Relaxed structures from a DFT study of these cases:
- tricarbonyl(trimethylenemethane)ruthenium adsorbed on a full inhibitor layer of ethanol (bound by EtOH + OH* → C2H5O* + H2O; 5.9 per nm²) on amorphous HfO2 with 6.7 OH per nm²
- the reaction [C2H5O]* + Ru(tmm)(CO)3 → [C2H5O]Ru(tmm)(CO)2* + CO (Ru(tmm)(CO)3 = tricarbonyl(trimethylenemethane)ruthenium) at a full inhibitor layer of ethanol (bound by EtOH + OH* → C2H5O* + H2O; 5.9 per nm²) on amorphous HfO2 with 6.7 OH per nm²
- the reaction O-H* + Ru(tmm)(CO)3 → O-Ru(CO)3(tmm·H)* (Ru(tmm)(CO)3 = tricarbonyl(trimethylenemethane)ruthenium) at a full inhibitor layer of ethanol (bound by EtOH + OH* → C2H5O* + H2O; 5.9 per nm²) on amorphous HfO2 with 6.7 OH per nm²
- the reaction Ru(tmm)(CO)3 → Ru(tmm)(CO)2* + CO (Ru(tmm)(CO)3 = tricarbonyl(trimethylenemethane)ruthenium) at a full inhibitor layer of ethanol (bound by EtOH + OH* → C2H5O* + H2O; 5.9 per nm²) on amorphous HfO2 with 6.7 OH per nm²
- tricarbonyl(trimethylenemethane)ruthenium adsorbed on a full inhibitor layer of ethanol (bound by EtOH + OH* → C2H5O* + H2O; 5.9 per nm²), less one molecule per cell, on amorphous HfO2 with 6.7 OH per nm²
- the reaction O-H* + Ru(tmm)(CO)3 → O-Ru(CO)3(tmm·H)* (Ru(tmm)(CO)3 = tricarbonyl(trimethylenemethane)ruthenium) at a full inhibitor layer of ethanol (bound by EtOH + OH* → C2H5O* + H2O; 5.9 per nm²), less one molecule per cell, on amorphous HfO2 with 6.7 OH per nm²
- the reaction Ru(tmm)(CO)3 → Ru(tmm)(CO)2* + CO (Ru(tmm)(CO)3 = tricarbonyl(trimethylenemethane)ruthenium) at a full inhibitor layer of ethanol (bound by EtOH + OH* → C2H5O* + H2O; 5.9 per nm²), less one molecule per cell, on amorphous HfO2 with 6.7 OH per nm²
- the reaction [C2H5O]* + Ru(tmm)(CO)3 → [C2H5O]Ru(tmm)(CO)2* + CO (Ru(tmm)(CO)3 = tricarbonyl(trimethylenemethane)ruthenium) at a full inhibitor layer of ethanol (bound by EtOH + OH* → C2H5O* + H2O; 5.9 per nm²), less one molecule per cell, on amorphous HfO2 with 6.7 OH per nm²

They can include metastable forms and reference structures, such as a clean host or a free molecule. Learned potentials proposed many of the starting structures, and made any amorphous part.

A slab (C21H48Hf28O66Ru), relaxed in r2SCAN+rVV10 with the first 49 atoms held:
164
Lattice="11.0452 0 0 -0.3012 10.8186 0 0 0 32.5" pbc="T T F"
H 3.936 6.808 6
O 4.147 7.473 6.655
H 0.503 1.544 7.021
H 2.618 3.776 7.005
O 1.034 0.885 7.479
O 1.971 3.436 7.627
H 6.892 8.544 7.691
O 1.544 9.102 7.869
O 9.528 8.735 8.066
Hf 3.057 7.979 8.209
H 4.377 10.627 8.22
O 2.018 6.307 8.3
O 4.565 9.685 8.312
O 6.901 8.257 8.61
Hf -0.088 9.996 8.559
O 10.165 4.413 8.75
Hf 2.333 1.742 8.914
O 4.261 1.958 8.916
Hf 1.026 4.792 8.981
H 6.879 6.044 8.958
O 9.872 0.572 9.287
O 6.962 5.309 9.578
O 7.571 2.533 9.751
Hf 8.725 8.243 9.782
O 1.72 0.124 9.932
Hf 5.617 9.168 10.042
O 1.548 3.061 10.13
Hf 8.717 4.309 10.109
O 3.958 7.954 10.117
Hf 5.618 2.347 10.356
O 9.403 6.454 10.389
O 10.53 9.066 10.431
O 5.564 0.263 10.567
Hf 8.797 1.012 10.78
O 7.66 9.826 10.836
O 0.983 5.385 10.872
O 5.046 4.194 10.951
O 6.887 7.56 10.973
O 9.74 2.813 11.216
Hf 6.206 5.764 11.69
O 1.466 8.172 11.661
Hf 0.733 10.249 11.7
Hf -0.152 6.857 11.828
Hf 0.517 3.438 11.92
O 7.726 4.499 11.956
O 4.279 2.079 12.061
O 6.846 1.814 12.203
Hf 3.387 7.977 12.179
O 5.192 9.052 12.168
O 9.968 0.184 12.257
O 4.171 6.123 12.35
O 0.998 1.492 12.353
Hf 5.165 0.298 12.64
O 10.273 5.039 12.572
O 2.787 10.197 12.556
Hf 4.035 3.961 12.813
O 9.4 8.113 12.817
Hf 7.37 8.663 12.77
O 2.066 4.012 13.155
O 6.769 6.861 13.46
O 6.714 10.449 13.502
Hf 7.461 3.153 13.586
O 5.792 4.318 13.622
O 0.441 9.914 13.727
O 0.421 6.859 13.879
Hf 10.769 1.07 13.987
O -0.065 3.158 14.194
O 3.019 8.122 14.245
O 8.844 1.755 14.309
Hf 10.255 5.143 14.55
O 4.475 0.035 14.551
Hf 10.155 8.614 14.749
Hf 2.243 10.094 14.748
O 8.3 4.708 14.832
O 3.844 2.796 14.867
H 5.644 5.089 14.949
O 7.882 8.708 14.938
O 6.505 1.886 14.992
O 1.527 1.24 15.082
Hf 1.865 3.346 15.119
O 3.22 5.224 15.143
Hf 7.87 0.167 15.164
Hf 1.925 6.799 15.337
Hf 7.526 6.614 15.412
O 9.585 10.512 15.364
O 9.558 6.829 15.57
O 0.76 5.039 15.795
Hf 4.828 1.459 15.949
O 5.775 5.521 15.86
O 0.986 8.628 15.852
O 3.307 0.013 16.697
O 6.471 0.091 16.738
Hf 4.166 4.896 16.972
H 7.819 3.106 17.082
O 2.48 3.535 17.197
O 2.892 6.642 17.223
H 6.581 8.921 17.173
H 4.885 9.389 17.262
O 5.124 2.967 17.412
O 7.481 6.949 17.379
C 5.903 9.713 17.494
H 1.796 1.11 17.568
C 2.38 0.208 17.767
H 7.265 4.604 17.84
H 9.044 8.253 17.772
H 2.935 8.61 17.782
H 1.375 10.186 17.776
C 7.425 3.539 18.004
H 0.921 4.594 18.04
O 9.511 0.959 18.107
H 9.882 5.924 18.131
H 0.796 2.839 18.166
C 1.496 3.683 18.232
C 8.409 7.496 18.272
C 2.862 7.628 18.256
C 6.145 2.854 18.42
H 0.727 7.719 18.416
H 6.332 1.791 18.592
O 4.864 5.439 18.699
H 8.177 3.425 18.79
C 9.293 6.432 18.898
H 3.741 7.487 18.886
C 6.065 9.954 18.977
C 3.1 0.322 19.092
H 3.853 1.115 19.053
C 1.588 7.539 19.062
H 7.871 8.025 19.07
C 9.449 1.046 19.246
H 7.096 10.203 19.226
H 5.749 3.282 19.345
H 5.421 10.76 19.325
H 8.684 5.692 19.418
H 3.295 10.207 19.359
H 1.481 6.556 19.525
H 5.859 7.013 19.534
H 5.792 9.053 19.533
C 2.128 3.737 19.605
H 9.979 6.875 19.625
H 2.803 4.59 19.683
H 2.699 2.836 19.822
C 5.584 5.977 19.764
H 2.397 0.578 19.886
H 6.531 5.43 19.873
H 1.59 8.292 19.856
H 1.351 3.853 20.363
H 9.31 9.136 20.654
H 0.358 10.371 20.714
H 3.871 6.46 21.002
C 4.811 5.908 21.07
Ru 9.362 1.115 21.159
C 7.487 1.433 21.346
H 4.578 4.872 21.327
C 9.859 2.951 21.365
O 6.369 1.587 21.533
O 10.132 4.05 21.53
C 8.964 9.719 21.5
C 0.29 0.124 21.555
H 5.404 6.336 21.881
H 8.041 9.389 21.96
H 1.01 0.755 22.062
C 9.927 10.417 22.292
C 9.685 0.474 23.283
H 8.778 0.181 23.797
H 10.359 1.118 23.835

A slab (C21H48Hf28O66Ru), relaxed in r2SCAN+rVV10 with the first 49 atoms held:
164
Lattice="11.0452 0 0 -0.3012 10.8186 0 0 0 32.5" pbc="T T F"
H 3.936 6.808 6
O 4.147 7.473 6.655
H 0.503 1.544 7.021
H 2.618 3.776 7.005
O 1.034 0.885 7.479
O 1.971 3.436 7.627
H 6.892 8.544 7.691
O 1.544 9.102 7.869
O 9.528 8.735 8.066
Hf 3.057 7.979 8.209
H 4.377 10.627 8.22
O 2.018 6.307 8.3
O 4.565 9.685 8.312
O 6.901 8.257 8.61
Hf -0.088 9.996 8.559
O 10.165 4.413 8.75
Hf 2.333 1.742 8.914
O 4.261 1.958 8.916
Hf 1.026 4.792 8.981
H 6.879 6.044 8.958
O 9.872 0.572 9.287
O 6.962 5.309 9.578
O 7.571 2.533 9.751
Hf 8.725 8.243 9.782
O 1.72 0.124 9.932
Hf 5.617 9.168 10.042
O 1.548 3.061 10.13
Hf 8.717 4.309 10.109
O 3.958 7.954 10.117
Hf 5.618 2.347 10.356
O 9.403 6.454 10.389
O 10.53 9.066 10.431
O 5.564 0.263 10.567
Hf 8.797 1.012 10.78
O 7.66 9.826 10.836
O 0.983 5.385 10.872
O 5.046 4.194 10.951
O 6.887 7.56 10.973
O 9.74 2.813 11.216
Hf 6.206 5.764 11.69
O 1.466 8.172 11.661
Hf 0.733 10.249 11.7
Hf -0.152 6.857 11.828
Hf 0.517 3.438 11.92
O 7.726 4.499 11.956
O 4.279 2.079 12.061
O 6.846 1.814 12.203
Hf 3.387 7.977 12.179
O 5.192 9.052 12.168
O 9.963 0.184 12.264
O 4.171 6.123 12.35
O 0.995 1.491 12.354
Hf 5.165 0.299 12.64
O 10.273 5.038 12.572
O 2.784 10.197 12.558
Hf 4.035 3.961 12.815
O 9.403 8.113 12.818
Hf 7.374 8.662 12.766
O 2.067 4.008 13.154
O 6.771 6.861 13.458
O 6.715 10.447 13.492
Hf 7.463 3.153 13.585
O 5.794 4.318 13.62
O 0.438 9.917 13.731
O 0.425 6.858 13.878
Hf 10.77 1.071 13.992
O -0.063 3.157 14.197
O 3.02 8.123 14.245
O 8.844 1.754 14.312
Hf 10.259 5.144 14.549
O 4.476 0.032 14.551
O 8.304 4.706 14.832
Hf 10.157 8.618 14.754
Hf 2.244 10.095 14.752
O 3.848 2.795 14.868
H 5.651 5.087 14.94
O 7.887 8.713 14.935
O 6.501 1.879 14.978
O 1.529 1.239 15.086
Hf 1.869 3.346 15.121
O 3.223 5.221 15.135
Hf 7.867 0.162 15.154
Hf 1.93 6.796 15.334
Hf 7.53 6.612 15.41
O 9.586 10.52 15.393
O 9.562 6.829 15.564
O 0.764 5.038 15.795
O 5.782 5.519 15.852
O 0.988 8.627 15.852
Hf 4.83 1.458 15.95
O 3.319 0.014 16.699
O 6.489 0.1 16.741
Hf 4.178 4.893 16.967
H 7.845 2.951 17.104
O 2.488 3.531 17.196
O 2.901 6.635 17.215
H 6.583 8.928 17.185
O 5.14 2.969 17.407
O 7.496 6.937 17.375
H 4.903 9.432 17.353
C 5.938 9.738 17.528
H 1.83 1.098 17.629
H 9.068 8.234 17.738
C 2.416 0.191 17.795
H 7.373 4.503 17.806
H 2.955 8.607 17.755
H 1.411 10.17 17.8
C 7.467 3.435 18.008
H 0.948 4.619 18.037
H 9.918 5.924 18.12
H 0.786 2.864 18.157
C 1.502 3.695 18.229
C 2.888 7.63 18.239
C 8.434 7.489 18.255
C 6.143 2.84 18.432
H 0.755 7.73 18.433
H 6.27 1.779 18.648
O 4.886 5.445 18.682
H 8.201 3.304 18.81
C 9.323 6.431 18.884
H 3.776 7.494 18.859
H 9.412 1.172 19.045
C 6.185 10.003 18.994
C 3.167 0.273 19.105
H 3.885 1.099 19.087
C 1.627 7.551 19.065
H 7.909 8.028 19.053
H 7.218 10.309 19.161
H 9.817 10.298 19.193
H 5.766 3.325 19.334
H 3.409 10.169 19.312
H 8.715 5.69 19.405
H 5.529 10.78 19.382
H 1.525 6.572 19.537
H 5.835 7.056 19.503
C 2.127 3.73 19.605
H 10 6.885 19.611
H 6.002 9.097 19.577
C 9.946 0.448 19.651
H 2.856 4.539 19.675
C 5.606 6.01 19.737
H 2.632 2.795 19.846
H 6.575 5.502 19.824
H 2.474 0.452 19.93
H 1.649 8.312 19.85
H 1.352 3.907 20.354
C 10.861 0.916 20.641
H 9.957 2.887 20.739
H 3.896 6.424 21.001
C 4.859 5.91 21.054
H 0.247 9.742 21.079
C 10.477 2.124 21.306
H 4.673 4.865 21.315
O 6.507 1.706 21.496
C 0.052 10.721 21.498
C 7.516 1.178 21.599
O 7.935 8.26 21.744
Ru 9.225 0.336 21.792
C 8.293 9.347 21.77
H 5.448 6.365 21.853
H 0.032 2.475 22.136
H 0.977 0.199 22.332
C 9.291 0.512 23.692
O 9.375 0.628 24.826

A slab (C21H48Hf28O66Ru), relaxed in r2SCAN+rVV10 with the first 49 atoms held:
164
Lattice="11.0452 0 0 -0.3012 10.8186 0 0 0 32.5" pbc="T T F"
H 3.936 6.808 6
O 4.147 7.473 6.655
H 0.503 1.544 7.021
H 2.618 3.776 7.005
O 1.034 0.885 7.479
O 1.971 3.436 7.627
H 6.892 8.544 7.691
O 1.544 9.102 7.869
O 9.528 8.735 8.066
Hf 3.057 7.979 8.209
H 4.377 10.627 8.22
O 2.018 6.307 8.3
O 4.565 9.685 8.312
O 6.901 8.257 8.61
Hf -0.088 9.996 8.559
O 10.165 4.413 8.75
Hf 2.333 1.742 8.914
O 4.261 1.958 8.916
Hf 1.026 4.792 8.981
H 6.879 6.044 8.958
O 9.872 0.572 9.287
O 6.962 5.309 9.578
O 7.571 2.533 9.751
Hf 8.725 8.243 9.782
O 1.72 0.124 9.932
Hf 5.617 9.168 10.042
O 1.548 3.061 10.13
Hf 8.717 4.309 10.109
O 3.958 7.954 10.117
Hf 5.618 2.347 10.356
O 9.403 6.454 10.389
O 10.53 9.066 10.431
O 5.564 0.263 10.567
Hf 8.797 1.012 10.78
O 7.66 9.826 10.836
O 0.983 5.385 10.872
O 5.046 4.194 10.951
O 6.887 7.56 10.973
O 9.74 2.813 11.216
Hf 6.206 5.764 11.69
O 1.466 8.172 11.661
Hf 0.733 10.249 11.7
Hf -0.152 6.857 11.828
Hf 0.517 3.438 11.92
O 7.726 4.499 11.956
O 4.279 2.079 12.061
O 6.846 1.814 12.203
Hf 3.387 7.977 12.179
O 5.192 9.052 12.168
O 9.965 0.184 12.262
O 4.171 6.123 12.349
O 0.996 1.491 12.354
Hf 5.163 0.298 12.64
O 10.273 5.038 12.572
O 2.785 10.198 12.558
Hf 4.036 3.962 12.815
O 9.403 8.114 12.818
Hf 7.373 8.662 12.767
O 2.067 4.008 13.154
O 6.771 6.861 13.458
O 6.714 10.447 13.493
Hf 7.464 3.153 13.584
O 5.795 4.318 13.621
O 0.438 9.917 13.731
O 0.424 6.859 13.877
Hf 10.77 1.071 13.991
O -0.063 3.157 14.197
O 3.021 8.124 14.244
O 8.845 1.753 14.31
Hf 10.259 5.143 14.549
O 4.477 0.032 14.553
O 8.305 4.705 14.833
Hf 10.156 8.617 14.753
Hf 2.244 10.096 14.754
O 3.848 2.794 14.869
H 5.652 5.086 14.941
O 7.887 8.713 14.935
O 6.503 1.88 14.981
O 1.528 1.239 15.087
Hf 1.869 3.345 15.121
O 3.225 5.222 15.132
Hf 7.868 0.162 15.154
Hf 1.93 6.797 15.332
Hf 7.531 6.611 15.411
O 9.586 10.52 15.392
O 9.563 6.829 15.564
O 0.765 5.039 15.793
O 5.783 5.518 15.853
O 0.989 8.627 15.852
Hf 4.832 1.458 15.95
O 3.319 0.016 16.7
O 6.492 0.103 16.745
Hf 4.176 4.894 16.966
H 7.844 2.953 17.144
O 2.486 3.534 17.194
O 2.9 6.636 17.212
H 6.583 8.929 17.183
O 5.133 2.969 17.407
O 7.501 6.936 17.376
H 4.905 9.438 17.363
C 5.942 9.74 17.532
H 1.842 1.106 17.644
H 9.093 8.211 17.738
C 2.422 0.192 17.8
H 7.353 4.505 17.834
H 2.937 8.608 17.752
H 1.41 10.176 17.803
C 7.448 3.438 18.041
H 0.97 4.65 18.041
H 0.761 2.901 18.138
H 9.899 5.884 18.128
C 1.499 3.711 18.224
C 2.884 7.631 18.236
C 8.446 7.478 18.257
C 6.122 2.838 18.445
H 0.752 7.702 18.442
H 6.248 1.776 18.659
O 4.88 5.446 18.683
H 3.778 7.505 18.849
H 8.17 3.312 18.855
C 9.316 6.408 18.891
H 9.393 1.271 19.049
C 6.2 9.998 18.998
C 3.181 0.258 19.107
H 3.901 1.082 19.092
C 1.63 7.537 19.071
H 7.927 8.028 19.051
H 7.236 10.296 19.163
H 9.812 10.401 19.17
H 5.731 3.318 19.344
H 3.422 10.15 19.297
H 8.696 5.682 19.418
H 5.55 10.776 19.396
H 1.545 6.558 19.546
H 5.847 7.049 19.498
C 9.938 0.544 19.64
C 2.12 3.712 19.602
H 10.004 6.854 19.613
H 6.014 9.088 19.575
H 2.883 4.487 19.679
C 5.598 6.01 19.74
H 2.581 2.754 19.841
H 6.557 5.486 19.844
H 2.495 0.429 19.938
H 1.644 8.3 19.854
H 1.35 3.918 20.348
C 10.857 1.006 20.63
H 9.946 2.973 20.759
H 3.879 6.46 20.98
H 0.255 9.829 21.039
C 4.836 5.936 21.05
C 10.474 2.204 21.311
H 4.636 4.898 21.324
O 6.512 1.772 21.503
C 0.059 10.803 21.47
C 7.523 1.243 21.6
O 7.963 8.322 21.718
C 8.312 9.412 21.748
Ru 9.233 0.405 21.784
H 5.422 6.394 21.85
H 0.032 2.546 22.143
H 0.988 0.272 22.304
C 9.317 0.558 23.686
O 9.411 0.663 24.821

A slab (C21H48Hf28O66Ru), relaxed in r2SCAN+rVV10 with the first 49 atoms held:
164
Lattice="11.0452 0 0 -0.3012 10.8186 0 0 0 32.5" pbc="T T F"
H 3.936 6.808 6
O 4.147 7.473 6.655
H 0.503 1.544 7.021
H 2.618 3.776 7.005
O 1.034 0.885 7.479
O 1.971 3.436 7.627
H 6.892 8.544 7.691
O 1.544 9.102 7.869
O 9.528 8.735 8.066
Hf 3.057 7.979 8.209
H 4.377 10.627 8.22
O 2.018 6.307 8.3
O 4.565 9.685 8.312
O 6.901 8.257 8.61
Hf -0.088 9.996 8.559
O 10.165 4.413 8.75
Hf 2.333 1.742 8.914
O 4.261 1.958 8.916
Hf 1.026 4.792 8.981
H 6.879 6.044 8.958
O 9.872 0.572 9.287
O 6.962 5.309 9.578
O 7.571 2.533 9.751
Hf 8.725 8.243 9.782
O 1.72 0.124 9.932
Hf 5.617 9.168 10.042
O 1.548 3.061 10.13
Hf 8.717 4.309 10.109
O 3.958 7.954 10.117
Hf 5.618 2.347 10.356
O 9.403 6.454 10.389
O 10.53 9.066 10.431
O 5.564 0.263 10.567
Hf 8.797 1.012 10.78
O 7.66 9.826 10.836
O 0.983 5.385 10.872
O 5.046 4.194 10.951
O 6.887 7.56 10.973
O 9.74 2.813 11.216
Hf 6.206 5.764 11.69
O 1.466 8.172 11.661
Hf 0.733 10.249 11.7
Hf -0.152 6.857 11.828
Hf 0.517 3.438 11.92
O 7.726 4.499 11.956
O 4.279 2.079 12.061
O 6.846 1.814 12.203
Hf 3.387 7.977 12.179
O 5.192 9.052 12.168
O 9.944 0.17 12.26
O 0.996 1.486 12.345
O 4.162 6.123 12.357
Hf 5.16 0.308 12.64
O 10.268 5.047 12.561
O 2.784 10.163 12.552
Hf 7.37 8.697 12.745
Hf 4.043 3.948 12.814
O 9.378 8.086 12.812
O 2.075 4.112 13.205
O 6.707 6.893 13.431
O 6.688 10.458 13.506
Hf 7.404 3.185 13.597
O 5.782 4.362 13.624
O 0.423 9.892 13.711
O 0.402 6.883 13.927
Hf 10.723 1.045 13.966
O 10.957 3.135 14.115
O 8.81 1.765 14.33
O 2.995 8.089 14.3
O 4.404 0.169 14.511
Hf 10.296 5.163 14.527
Hf 2.258 10.039 14.733
O 3.769 2.861 14.801
O 8.308 4.721 14.806
Hf 10.186 8.603 14.754
O 7.884 8.706 14.908
O 6.44 1.925 14.99
O 1.481 1.157 15.053
Hf 1.815 3.184 15.105
Hf 7.849 0.189 15.157
Hf 7.541 6.624 15.248
O 9.56 10.515 15.375
Hf 1.953 6.779 15.586
O 9.515 6.823 15.609
O 0.85 5.007 15.681
O 0.954 8.659 15.875
Hf 4.761 1.549 15.963
O 3.395 5.515 16.11
H -0.075 2.896 16.563
O 3.131 10.763 16.662
O 6.499 0.208 16.752
O 6.649 6.65 16.949
H 7.456 2.65 17.022
O 1.914 3.068 17.19
H 6.933 4.301 17.322
H 6.201 9.032 17.305
C 0.521 2.91 17.498
H -0.116 7.138 17.521
H 0.348 0.768 17.61
O 4.646 2.982 17.557
O 1.857 6.594 17.744
C 7.088 3.329 17.79
C 6.232 10.024 17.77
H 1.479 10.283 17.773
C 2.561 10.358 17.9
H 0.182 3.795 18.037
Hf 3.127 4.792 18.036
H 8.386 10.069 18.021
H 2.911 9.343 18.114
C 0.161 1.642 18.234
H 8.828 7.594 18.237
H 8.877 5.831 18.299
C 6.886 6.66 18.338
C 0.559 6.804 18.312
C 5.793 2.848 18.418
H 5.333 10.126 18.382
H 10.135 1.671 18.458
H 7.863 3.425 18.556
C 7.477 10.197 18.621
H 5.891 1.801 18.739
H 0.187 5.843 18.672
C 8.354 6.714 18.676
H 2.916 1.5 18.791
H 6.399 5.787 18.77
H 6.364 7.52 18.77
C 3.184 0.474 19.043
H 7.803 0.378 19.061
H 0.92 8.781 19.099
H 0.703 1.548 19.172
H 4.244 0.454 19.308
H 5.594 3.438 19.308
O 4.423 5.41 19.318
C 0.534 7.82 19.434
H 7.512 9.462 19.428
H 3.164 7.516 19.478
H 4.727 8.338 19.513
O 1.909 4.326 19.557
H 8.493 6.751 19.761
H 10.55 7.967 19.768
H 2.622 0.186 19.935
H 10.26 4.038 19.985
C 3.846 8.086 20.099
H 1.117 7.491 20.293
H 3.353 9.018 20.392
C 1.259 3.898 20.703
H 1.267 2.798 20.751
C 10.869 4.378 20.824
H 10.815 5.469 20.862
O 7.805 4.223 20.983
C 6.725 4.597 20.984
H 6.26 7.931 21.177
C 4.179 3.462 21.302
Ru 4.942 5.214 21.324
O 3.849 2.374 21.396
C 4.204 7.383 21.359
H 2.299 6.41 21.507
H 1.803 4.234 21.603
H 10.423 3.983 21.739
C 5.537 7.41 21.793
C 3.255 6.54 21.996
H 5.795 7.333 22.841
H 3.236 6.457 23.077
C 5.285 4.978 23.152
O 5.467 4.807 24.27

A slab (C14H42Hf28O63), relaxed in r2SCAN+rVV10 with the first 49 atoms held:
147
Lattice="11.0452 0 0 -0.3012 10.8186 0 0 0 30" pbc="T T F"
H 3.936 6.808 6
O 4.147 7.473 6.655
H 0.503 1.544 7.021
H 2.618 3.776 7.005
O 1.034 0.885 7.479
O 1.971 3.436 7.627
H 6.892 8.544 7.691
O 1.544 9.102 7.87
O 9.528 8.735 8.066
Hf 3.057 7.979 8.209
H 4.377 10.627 8.22
O 2.018 6.307 8.3
O 4.565 9.685 8.312
O 6.901 8.257 8.61
Hf -0.088 9.996 8.559
O 10.165 4.413 8.75
Hf 2.333 1.742 8.914
O 4.261 1.958 8.916
Hf 1.026 4.792 8.981
H 6.879 6.044 8.958
O 9.872 0.572 9.287
O 6.962 5.309 9.578
O 7.571 2.533 9.751
Hf 8.725 8.243 9.782
O 1.72 0.124 9.932
Hf 5.617 9.168 10.042
O 1.548 3.061 10.13
Hf 8.717 4.309 10.109
O 3.958 7.954 10.117
Hf 5.618 2.347 10.356
O 9.403 6.454 10.389
O 10.53 9.066 10.431
O 5.564 0.263 10.567
Hf 8.797 1.012 10.78
O 7.66 9.826 10.836
O 0.983 5.385 10.872
O 5.046 4.194 10.951
O 6.887 7.56 10.973
O 9.74 2.813 11.216
Hf 6.206 5.764 11.69
O 1.466 8.172 11.661
Hf 0.733 10.249 11.7
Hf -0.152 6.857 11.828
Hf 0.517 3.438 11.92
O 7.726 4.499 11.956
O 4.279 2.079 12.061
O 6.846 1.814 12.203
Hf 3.387 7.977 12.179
O 5.192 9.052 12.168
O 9.962 0.185 12.265
O 0.993 1.492 12.353
O 4.171 6.119 12.353
Hf 5.182 0.305 12.645
O 10.275 5.036 12.575
O 2.782 10.197 12.562
Hf 4.037 3.961 12.814
O 9.398 8.112 12.816
Hf 7.371 8.657 12.767
O 2.069 3.995 13.153
O 6.762 6.859 13.468
O 6.727 10.445 13.478
Hf 7.46 3.152 13.588
O 5.789 4.313 13.637
O 0.438 9.912 13.727
O 0.412 6.865 13.879
Hf 10.775 1.07 13.989
O -0.063 3.159 14.208
O 3.016 8.113 14.236
O 8.85 1.759 14.316
O 4.489 0.01 14.549
Hf 10.251 5.149 14.554
Hf 10.156 8.614 14.749
Hf 2.251 10.093 14.745
O 8.296 4.706 14.846
O 6.482 1.848 14.929
O 3.843 2.784 14.912
O 7.884 8.72 14.94
H 5.648 5.061 14.991
Hf 7.887 0.154 15.143
O 1.538 1.224 15.078
Hf 1.857 3.342 15.127
O 3.193 5.192 15.143
Hf 1.926 6.804 15.335
Hf 7.513 6.615 15.426
O 9.597 10.52 15.388
O 9.543 6.832 15.563
O 0.752 5.059 15.806
O 5.773 5.497 15.902
O 0.985 8.625 15.852
Hf 4.844 1.433 15.952
O 3.06 10.807 16.704
O 6.592 0.167 16.783
Hf 4.132 4.854 16.967
H 7.813 2.871 17.213
O 2.436 3.497 17.19
O 2.993 6.701 17.153
O 5.121 2.94 17.412
H 10.693 3.463 17.377
O 7.471 6.939 17.393
H 1.788 1.013 17.515
H 3.168 8.678 17.66
H 6.491 9.137 17.707
C 2.44 0.183 17.779
H 9.067 8.195 17.786
H 7.329 4.439 17.872
H 9.934 5.866 17.932
H 1.51 10.109 17.861
C 6.467 10.201 17.969
H 0.293 1.987 18.122
C 7.413 3.374 18.097
H 8.621 10.412 18.054
C 0.223 3.07 18.218
C 3.069 7.713 18.161
C 1.58 3.742 18.317
C 8.459 7.41 18.269
H 1.427 4.822 18.413
H 0.946 7.862 18.442
C 6.067 2.807 18.482
H 5.599 10.362 18.617
H 6.146 1.748 18.738
H 3.979 7.547 18.74
C 7.745 10.615 18.678
O 4.495 5.216 18.841
C 9.386 6.314 18.764
H 8.036 0.862 18.908
H 8.122 3.251 18.919
H 3.756 1.372 19.011
C 1.841 7.69 19.044
C 3.147 0.467 19.087
H 10.701 3.292 19.126
H 7.973 7.88 19.135
H 2.111 3.394 19.211
H 8.822 5.533 19.274
H 5.668 3.328 19.354
H 3.489 10.452 19.381
H 10.111 6.729 19.469
H 1.741 6.728 19.55
H 7.87 10.062 19.61
H 1.901 8.473 19.805
H 2.414 0.624 19.882
H 5.911 7.222 19.883
C 4.575 5.56 20.189
H 6.724 5.701 20.222
H 3.708 6.17 20.48
C 5.859 6.312 20.483
H 4.53 4.646 20.8
H 5.92 6.578 21.541
